Relaxed surfaces of CsGdF4 (Pnma)

Miller indices refer to the conventional cell with roughly a = 6.4 Å, b = 3.7 Å, c = 16.8 Å. A slab's termination, or an adsorbate's site, needn't be the most stable one. Unless it was free, the lattice is the bulk crystal's, which may come from another functional.

A (211) slab (20 Cs, 80 F and 20 Gd atoms, net moment 140 μB), relaxed in r2SCAN with the first 46 atoms held:
120
Lattice="9.8044 0 0 2.8062 16.9633 0 0 0 28.3106" pbc="T T F"
F 7.501 2.134 12.004
F 10.042 3.037 12.239
Gd 4.549 7.709 12.223
F 6.992 7.73 12.217
Gd 5.966 16.189 12.239
F 3.522 16.207 12.25
F 5.14 5.598 12.609
F 2.599 6.531 12.639
Cs 3.073 3.374 12.737
F 9.962 7.88 12.845
Cs 4.636 11.83 12.92
Cs 7.975 5.134 12.991
F 2.648 9.083 13.065
Cs 9.538 13.589 13.174
F 10.011 10.433 13.271
F 7.471 11.365 13.301
Gd 6.645 0.775 13.671
F 9.088 0.757 13.66
F 5.618 9.233 13.693
Gd 8.062 9.254 13.688
F 2.568 13.927 13.671
F 5.109 14.829 13.907
F 7.55 16.182 14.09
F 2.254 0.435 14.22
F 4.695 1.787 14.404
F 7.236 2.69 14.639
Gd 1.742 7.363 14.623
F 4.186 7.383 14.617
Gd 3.16 15.842 14.639
F 10.521 15.86 14.651
F 2.334 5.252 15.009
F 9.597 6.184 15.039
Cs 10.071 3.028 15.137
F 7.156 7.533 15.246
Cs 11.634 11.483 15.32
Cs 5.169 4.787 15.391
F 9.646 8.737 15.465
Cs 6.732 13.242 15.574
F 7.205 10.086 15.672
F 4.664 11.018 15.702
Gd 3.838 0.428 16.072
F 6.282 0.41 16.06
F 2.812 8.887 16.094
Gd 5.256 8.907 16.088
F 9.567 13.58 16.072
F 12.107 14.482 16.307
F 2.203 0.584 7.379
F 3.499 9.276 7.505
Cs 4.008 6.643 7.82
Cs 5.423 14.545 7.951
F 8.08 15.458 8.16
F 6.264 8.799 8.295
F 3.592 12.262 8.327
Cs 9.011 12.649 8.424
F 6.313 11.641 8.672
F 5.028 1.477 8.908
Gd 4.542 10.436 8.957
Gd 2.772 1.574 9.116
F 3.239 3.748 9.26
F 0.604 2.109 9.526
F 10.252 14.937 9.559
F 7.887 0.906 9.659
F 9.786 8.338 9.699
Cs 6.296 3.778 9.879
F 8.112 6.084 9.908
Gd 8.825 16.529 9.913
F 6.312 16.575 9.91
Gd 7.445 8.157 10.036
F 5.486 6.891 10.217
Cs 1.069 5.526 10.3
F 2.896 8.096 10.521
F 10.377 11.505 10.636
Cs 2.591 13.765 10.631
F 3.078 10.701 10.691
F 5.547 9.449 10.833
F 5.301 14.4 11.167
F 2.111 1.137 11.31
Gd 10.921 9.542 11.325
Gd 9.39 1.109 11.367
F 8.449 9.631 11.379
F 7.894 15.168 11.466
F 5.032 0.817 11.837
F 10.359 16.509 11.88
F 9.25 0.108 16.431
F 4.772 15.8 16.474
F 1.91 1.448 16.844
F 1.355 6.985 16.931
Gd 10.219 15.507 16.944
Gd 8.688 7.074 16.985
F 7.693 15.48 17.001
F 4.503 2.216 17.143
F 4.258 7.168 17.478
F 6.726 5.916 17.62
Cs 7.214 2.851 17.679
F 9.232 5.111 17.675
F 6.908 8.52 17.79
Cs 8.735 11.091 18.011
F 4.319 9.726 18.093
Gd 2.359 8.459 18.275
F 3.493 0.042 18.4
Gd 0.979 0.087 18.398
F 11.496 10.533 18.402
Cs 3.508 12.838 18.431
F 9.823 8.278 18.612
F 11.722 15.711 18.652
F 9.357 1.68 18.751
F 9.201 14.507 18.785
F 6.566 12.868 19.05
Gd 7.032 15.042 19.195
Gd 5.263 6.181 19.353
F 4.776 15.14 19.403
F 3.492 4.975 19.639
Cs 0.793 3.968 19.886
F 6.212 4.355 19.983
F 3.541 7.817 20.016
F 1.724 1.159 20.151
Cs 4.381 2.071 20.359
Cs 5.796 9.973 20.491
F 6.306 7.341 20.805
F 7.601 16.032 20.931

A (212) slab (20 Cs, 80 F and 20 Gd atoms, net moment 140 μB), relaxed in r2SCAN with the first 45 atoms held:
120
Lattice="9.8044 0 0 -4.192 17.4756 0 0 0 27.9642" pbc="T T F"
F 0.238 3.106 11.908
F -1.38 9.718 11.87
Gd 1.064 9.739 11.867
Cs 2.54 14.103 11.954
Cs 3.073 3.372 12.448
Gd 4.549 7.737 12.534
F 6.992 7.758 12.531
F 5.375 14.369 12.493
F 5.14 5.593 12.627
F 2.599 6.512 12.784
F -1.889 15.231 12.85
Cs 7.975 5.08 12.941
Gd 6.645 0.669 13.016
F 9.088 0.653 13.003
F 0.158 7.82 13.174
F 0.552 16.546 13.218
F 2.254 0.257 13.514
F 2.648 8.982 13.557
Gd -3.838 16.134 13.715
F 3.522 16.15 13.729
Cs 4.636 11.722 13.79
F 4.695 1.571 13.881
F 0.207 10.29 13.947
F -2.334 11.21 14.104
F 7.236 2.433 14.238
F 5.618 9.044 14.2
Gd -1.742 9.066 14.197
Cs -0.267 13.43 14.284
Cs 0.267 2.699 14.778
F 2.568 13.696 14.823
Gd 1.742 7.064 14.864
F 4.186 7.085 14.861
F 2.334 4.92 14.957
F -0.207 5.839 15.114
F 5.109 14.558 15.18
Cs 5.169 4.407 15.271
Gd -0.354 17.471 15.346
F 2.09 17.455 15.333
F 7.156 7.147 15.504
F -2.254 15.872 15.548
F 5.06 17.059 15.844
F -0.158 8.309 15.887
Gd 3.16 15.46 16.045
Cs 1.83 11.049 16.12
F 0.716 15.477 16.059
F 2.621 16.219 7.977
F 4.791 1.918 8.179
Cs 3.61 7.304 8.175
F 2.734 9.965 8.215
Cs 0.45 12.037 8.365
F 0.778 0.483 8.745
Gd 2.521 1.898 8.729
F 5.6 9.185 8.754
F 7.758 1.533 9.04
F -1.654 10.237 9.107
Cs 5.245 15.015 9.086
F -0.622 17.421 9.092
F 0.595 2.962 9.217
F 3.171 3.94 9.235
Gd 5.964 0.168 9.252
F 5.697 12.118 9.274
F 3.052 12.613 9.368
Cs 6.149 4.254 9.671
F 7.979 6.558 9.695
Gd 4.13 10.72 9.701
F -1.664 15.062 10.126
Gd 7.336 8.601 10.222
F 0.195 8.508 10.26
Cs 0.875 5.743 10.377
F 5.368 7.175 10.468
F 0.948 15.952 10.518
Gd 9.401 1.356 10.688
F 2.202 1.366 10.81
F 3.015 8.606 10.862
F 3.37 17.209 10.938
F 5.008 0.998 11.23
Cs -2.298 12.527 11.314
F 5.526 9.763 11.39
F 0.471 11.776 11.351
Gd -1.053 16.698 11.385
F -3.488 16.856 11.364
F 7.44 2.295 11.544
F 2.964 11.056 11.632
F 1.953 0.92 16.227
F 7.201 9.58 16.285
F 2.747 8.438 16.51
Gd 5.271 8.399 16.488
F 4.454 1.719 16.614
F 4.551 10.456 16.604
Cs 6.653 12.417 17
F 1.355 6.344 17.099
Gd -1.096 6.422 17.125
F -0.278 12.786 17.304
F -0.51 4.373 17.441
F 4.223 6.371 17.393
Cs 7.195 2.186 17.56
Gd -3.254 16.86 17.637
F -0.647 16.861 17.653
F 6.833 5.13 17.763
F 2.211 14.246 17.751
F 4.57 15.634 17.851
F -0.078 1.272 18.025
Cs 2.149 3.374 18.018
F 6.807 7.582 18.109
Gd -0.015 14.768 18.142
F -2.229 14.826 18.302
Gd 2.239 7.741 18.602
F 4.413 8.433 18.781
F -0.05 7.414 18.913
F 1.757 9.759 19.115
Gd 5.386 5.995 19.297
F 4.968 3.876 19.55
F 6.205 11.451 19.598
Cs 3.627 12.034 19.591
F -2.49 17.46 19.588
F 3.167 6.252 19.947
F 0.622 15.391 20.058
Cs -1.998 9.374 20.246
Cs 4.2 0.77 20.28
F 6.456 6.798 20.922
